Cubic AuAt from first principles

AuAt was modelled from AgAt (F-43m; itself a constructed crystal) by replacing Ag by Au.

How was it computed?
Our DFT code relaxed the cell in r2SCAN, with our DFT code's soft PAW datasets, plane waves to 620 eV, Gaussian smearing of 0.1 eV. A copy was also relaxed with the hybrid HSE06 (our DFT code), PBEsol (our DFT code) and LDA+SOC (VASP).

Computing times, on virtual CPUs of a shared AMD EPYC server
Method | k-points | One run
r2SCAN (our DFT code) | 11×11×11 | 46 s on 1 CPU
r2SCAN (VASP) | 11×11×11 | not given
PBEsol (our DFT code) | 11×11×11 | 28 s on 1 CPU
LDA+SOC (VASP) | 11×11×11 | not given
TASK (VASP) | 11×11×11 | not given
LAK (VASP) | 11×11×11 | not given
HISS (our DFT code) | 4×4×4 | 41 s on 1 CPU
HSE06 (our DFT code) | 10×10×10 | 55 s on 8 CPUs
One run is the wall time to compute the 2-atom cell from scratch, at fixed geometry with those k-points, plus any analysis of its bands, orbitals and charges, which differs between methods. Semilocal runs correct the energies, forces and stresses of HISS (our DFT code) for a coarse k-mesh, and a single run's time leaves them out.

Where are the atoms?
The crystal is cubic (F-43m). Its primitive cell in fractional coordinates:
a, b, c = 4.701, 4.701, 4.701 Å; α, β, γ = 60°, 60°, 60°
Au 0 0 0
At 0.75 0.75 0.75

What does the calculation predict?
Formation energy (eV/atom): r2SCAN gives −0.048, HSE06 gives −0.220, PBEsol gives 0.052, LDA+SOC gives 0.301
Volume per atom (Å³): r2SCAN gives 36.73, HSE06 gives 37.03, PBEsol gives 35.34, LDA+SOC gives 34.43
Bulk modulus (GPa): HSE06 gives 35, PBEsol gives 43
Shear modulus (GPa): HSE06 gives 7, PBEsol gives 7
Debye temperature from elasticity (K): HSE06 gives 91, PBEsol gives 86
Highest TO phonon at Γ (cm⁻¹): r2SCAN gives 51, HSE06 gives 55, PBEsol gives 68, LDA+SOC gives 81

It has no band gap in r2SCAN. It has none in HISS or HSE06 either.

What is known of its stability?
At 0 K, r2SCAN finds no imaginary vibration at the zone centre.